Relaxed structures: I4/mmm VNi3(101) on Pnma PtSi(101)

2 cells of VNi3(101) on 1 of PtSi(101), with [010] along [010]; the film is strained by +3.5% and +3.1% in the plane and −2.6% along its normal. The learned potential PET-MAD placed the film on the substrate, for up to three pairs of terminations. DFT then relaxed up to 6 Å on each side of the interface, with the rest of the substrate held and the rest of the film rigid, and the same atoms of each slab alone.

The interface (24 Ni, 12 Pt, 12 Si and 8 V atoms), relaxed in r2SCAN+rVV10:
56
Lattice="3.6061 0 0 0 8.1648 0 0 0 36" pbc="T T F"
Si 0.901 5.942 6.538
Pt 2.698 4.354 6.634
Pt 0.9 0.203 6.67
Si 0.899 2.577 7.199
Si 2.705 0.484 8.104
Si 2.713 5.231 8.778
Pt 2.697 2.79 9.033
Pt 0.911 6.804 9.061
Pt 2.71 0.395 10.556
Pt 0.896 4.449 10.616
Si 0.904 2.035 10.734
Si 0.902 6.823 11.436
Si 2.705 4.743 12.207
Si 2.714 1.379 12.87
Pt 2.701 7.129 13.035
Pt 0.917 3.011 13.091
Pt 0.897 0.597 14.617
Pt 2.721 4.707 14.618
Si 0.913 6.36 14.826
Si 0.907 2.966 15.534
Si 2.705 0.892 16.235
Si 2.715 5.642 16.887
Pt 2.709 3.223 17.146
Pt 0.913 7.325 17.125
Ni 0.91 4.928 18.309
Ni 2.716 0.834 18.397
V 0.911 2.469 19.061
V 2.714 6.64 19.181
Ni 0.912 0.091 19.842
Ni 2.714 4.166 19.782
Ni 2.715 1.774 20.597
Ni 0.912 5.83 20.593
Ni 0.911 3.409 21.277
Ni 2.715 7.503 21.341
V 0.911 1.033 22.103
V 2.715 5.096 22.092
Ni 2.715 2.725 22.835
Ni 0.912 6.798 22.844
Ni 2.715 0.307 23.587
Ni 0.912 4.389 23.587
Ni 0.912 1.944 24.341
Ni 2.715 6.027 24.341
V 2.714 3.651 25.083
V 0.911 7.733 25.083
Ni 2.715 1.273 25.865
Ni 0.912 5.355 25.865
Ni 0.912 2.921 26.571
Ni 2.715 7.003 26.571
Ni 0.912 0.487 27.301
Ni 2.715 4.57 27.301
V 2.716 2.206 28.158
V 0.913 6.288 28.158
Ni 0.913 3.862 28.769
Ni 2.716 7.945 28.769
Ni 0.913 1.444 29.486
Ni 2.716 5.526 29.486

The strained slab of I4/mmm VNi3(101) alone (24 Ni and 8 V atoms), relaxed in r2SCAN+rVV10:
32
Lattice="3.6061 0 0 0 8.1648 0 0 0 25.6" pbc="T T F"
Ni 2.719 0.874 7.265
Ni 0.916 4.954 7.265
V 0.916 2.486 7.976
V 2.719 6.569 7.976
Ni 0.916 0.041 8.615
Ni 2.719 4.123 8.616
Ni 2.719 1.736 9.44
Ni 0.916 5.819 9.44
Ni 0.916 3.386 10.161
Ni 2.72 7.468 10.161
V 0.917 0.987 10.942
V 2.72 5.069 10.942
Ni 2.72 2.682 11.693
Ni 0.917 6.764 11.693
Ni 2.72 0.267 12.437
Ni 0.917 4.349 12.437
Ni 0.917 1.904 13.19
Ni 2.72 5.987 13.19
V 2.719 3.611 13.932
V 0.916 7.693 13.932
Ni 2.72 1.233 14.714
Ni 0.917 5.315 14.714
Ni 0.917 2.881 15.42
Ni 2.72 6.963 15.42
Ni 0.917 0.447 16.15
Ni 2.72 4.53 16.15
V 2.721 2.166 17.007
V 0.918 6.249 17.007
Ni 0.917 3.822 17.618
Ni 2.72 7.905 17.618
Ni 0.918 1.403 18.335
Ni 2.721 5.486 18.335

The interface (24 Ni, 12 Pt, 12 Si and 8 V atoms), relaxed in r2SCAN+rVV10:
56
Lattice="3.6061 0 0 0 8.1648 0 0 0 36" pbc="T T F"
Pt 2.698 4.354 6.649
Si 0.901 5.942 6.554
Pt 0.9 0.203 6.685
Si 0.899 2.577 7.215
Si 2.705 0.484 8.12
Si 2.713 5.231 8.793
Pt 2.697 2.79 9.048
Pt 0.911 6.804 9.076
Pt 2.71 0.395 10.571
Pt 0.896 4.449 10.632
Si 0.904 2.035 10.749
Si 0.902 6.823 11.451
Si 2.705 4.743 12.222
Si 2.711 1.384 12.874
Pt 0.912 3.025 13.099
Pt 2.702 7.13 13.052
Pt 0.899 0.609 14.608
Pt 2.715 4.74 14.629
Si 0.909 6.372 14.857
Si 0.907 3.002 15.538
Si 2.706 0.947 16.209
Si 2.713 5.731 16.951
Pt 2.71 3.282 17.087
Pt 0.911 7.397 17.119
Ni 0.909 4.959 18.278
Ni 2.714 0.919 18.375
Ni 0.91 2.61 19.011
Ni 2.713 6.689 19.028
V 2.713 4.217 19.741
V 0.91 0.178 19.777
Ni 0.91 5.945 20.537
Ni 2.713 1.879 20.554
Ni 0.91 3.515 21.274
Ni 2.713 7.606 21.28
Ni 0.91 1.09 22.027
Ni 2.713 5.173 22.013
V 2.713 2.795 22.792
V 0.91 6.864 22.78
Ni 2.713 0.397 23.55
Ni 0.91 4.48 23.55
Ni 0.91 2.035 24.304
Ni 2.713 6.117 24.304
Ni 2.714 3.718 25.039
Ni 0.911 7.8 25.039
V 2.713 1.333 25.786
V 0.91 5.416 25.786
Ni 0.911 3.006 26.564
Ni 2.715 7.089 26.564
Ni 0.909 0.553 27.302
Ni 2.712 4.635 27.302
Ni 2.713 2.261 28.104
Ni 0.909 6.344 28.104
V 0.91 3.914 28.752
V 2.713 7.997 28.752
Ni 0.908 1.439 29.467
Ni 2.712 5.521 29.467

The strained slab of I4/mmm VNi3(101) alone (24 Ni and 8 V atoms), relaxed in r2SCAN+rVV10:
32
Lattice="3.6061 0 0 0 8.1648 0 0 0 25.6" pbc="T T F"
Ni 2.717 0.891 7.231
Ni 0.914 4.973 7.231
Ni 0.913 2.574 7.949
Ni 2.716 6.656 7.949
V 0.913 0.141 8.577
V 2.717 4.224 8.577
Ni 2.717 1.852 9.428
Ni 0.913 5.934 9.428
Ni 0.914 3.485 10.165
Ni 2.717 7.568 10.165
Ni 0.913 1.055 10.881
Ni 2.716 5.137 10.881
V 2.716 2.759 11.643
V 0.913 6.841 11.644
Ni 2.716 0.373 12.417
Ni 0.913 4.455 12.417
Ni 0.913 2.01 13.172
Ni 2.716 6.092 13.172
Ni 2.717 3.693 13.906
Ni 0.914 7.775 13.906
V 2.717 1.309 14.653
V 0.913 5.391 14.653
Ni 0.914 2.982 15.431
Ni 2.718 7.064 15.431
Ni 0.912 0.528 16.17
Ni 2.716 4.611 16.17
Ni 2.716 2.237 16.971
Ni 0.913 6.319 16.971
V 0.913 3.89 17.619
V 2.716 7.972 17.619
Ni 0.911 1.414 18.334
Ni 2.715 5.497 18.334

The interface (24 Ni, 12 Pt, 12 Si and 8 V atoms), relaxed in r2SCAN+rVV10:
56
Lattice="3.6061 0 0 0 8.1648 0 0 0 36" pbc="T T F"
Si 0.901 5.942 6.548
Pt 2.698 4.354 6.643
Pt 0.9 0.203 6.679
Si 0.899 2.577 7.208
Si 2.705 0.484 8.114
Si 2.713 5.231 8.787
Pt 2.697 2.79 9.042
Pt 0.911 6.804 9.07
Pt 2.71 0.395 10.565
Pt 0.896 4.449 10.625
Si 0.904 2.035 10.743
Si 0.902 6.823 11.445
Si 2.705 4.743 12.216
Si 2.712 1.393 12.862
Pt 2.703 7.132 13.031
Pt 0.913 3.03 13.095
Pt 0.902 0.602 14.585
Pt 2.717 4.723 14.641
Si 0.911 6.36 14.85
Si 0.909 2.974 15.548
Si 2.708 0.856 16.19
Si 2.715 5.679 16.925
Pt 0.912 7.326 17.135
Pt 2.712 3.149 17.172
V 0.912 4.905 18.473
V 2.717 0.916 18.573
Ni 0.912 2.502 19.097
Ni 2.716 6.627 19.126
Ni 0.913 0.061 19.816
Ni 2.716 4.129 19.835
Ni 0.914 5.837 20.624
Ni 2.716 1.777 20.691
V 0.913 3.437 21.42
V 2.717 7.514 21.436
Ni 2.717 5.12 22.14
Ni 0.914 1.035 22.153
Ni 2.717 2.719 22.921
Ni 0.914 6.788 22.898
Ni 2.717 0.298 23.659
Ni 0.914 4.38 23.659
V 0.913 1.953 24.427
V 2.716 6.035 24.427
Ni 2.717 3.657 25.164
Ni 0.914 7.74 25.164
Ni 2.718 1.247 25.917
Ni 0.915 5.329 25.917
Ni 0.915 2.896 26.632
Ni 2.718 6.979 26.632
V 0.913 0.492 27.463
V 2.716 4.574 27.463
Ni 2.718 2.231 28.161
Ni 0.914 6.313 28.161
Ni 0.914 3.879 28.893
Ni 2.717 7.962 28.893
Ni 0.914 1.437 29.476
Ni 2.717 5.519 29.476

The strained slab of I4/mmm VNi3(101) alone (24 Ni and 8 V atoms), relaxed in r2SCAN+rVV10:
32
Lattice="3.6061 0 0 0 8.1648 0 0 0 24" pbc="T T F"
V 2.721 0.909 6.552
V 0.918 4.992 6.552
Ni 0.918 2.452 7.1
Ni 2.721 6.535 7.1
Ni 0.918 0.014 7.777
Ni 2.721 4.096 7.777
Ni 2.721 1.737 8.625
Ni 0.918 5.819 8.625
V 0.918 3.419 9.377
V 2.721 7.502 9.377
Ni 0.918 1.025 10.116
Ni 2.721 5.108 10.116
Ni 2.721 2.695 10.87
Ni 0.918 6.777 10.87
Ni 2.721 0.282 11.619
Ni 0.918 4.364 11.619
V 0.918 1.937 12.387
V 2.721 6.019 12.387
Ni 2.721 3.641 13.124
Ni 0.918 7.723 13.124
Ni 2.722 1.231 13.877
Ni 0.919 5.313 13.877
Ni 0.919 2.88 14.592
Ni 2.722 6.963 14.592
V 0.917 0.476 15.423
V 2.72 4.558 15.423
Ni 2.722 2.215 16.121
Ni 0.919 6.297 16.121
Ni 0.918 3.863 16.853
Ni 2.721 7.946 16.853
Ni 0.918 1.421 17.436
Ni 2.721 5.503 17.436
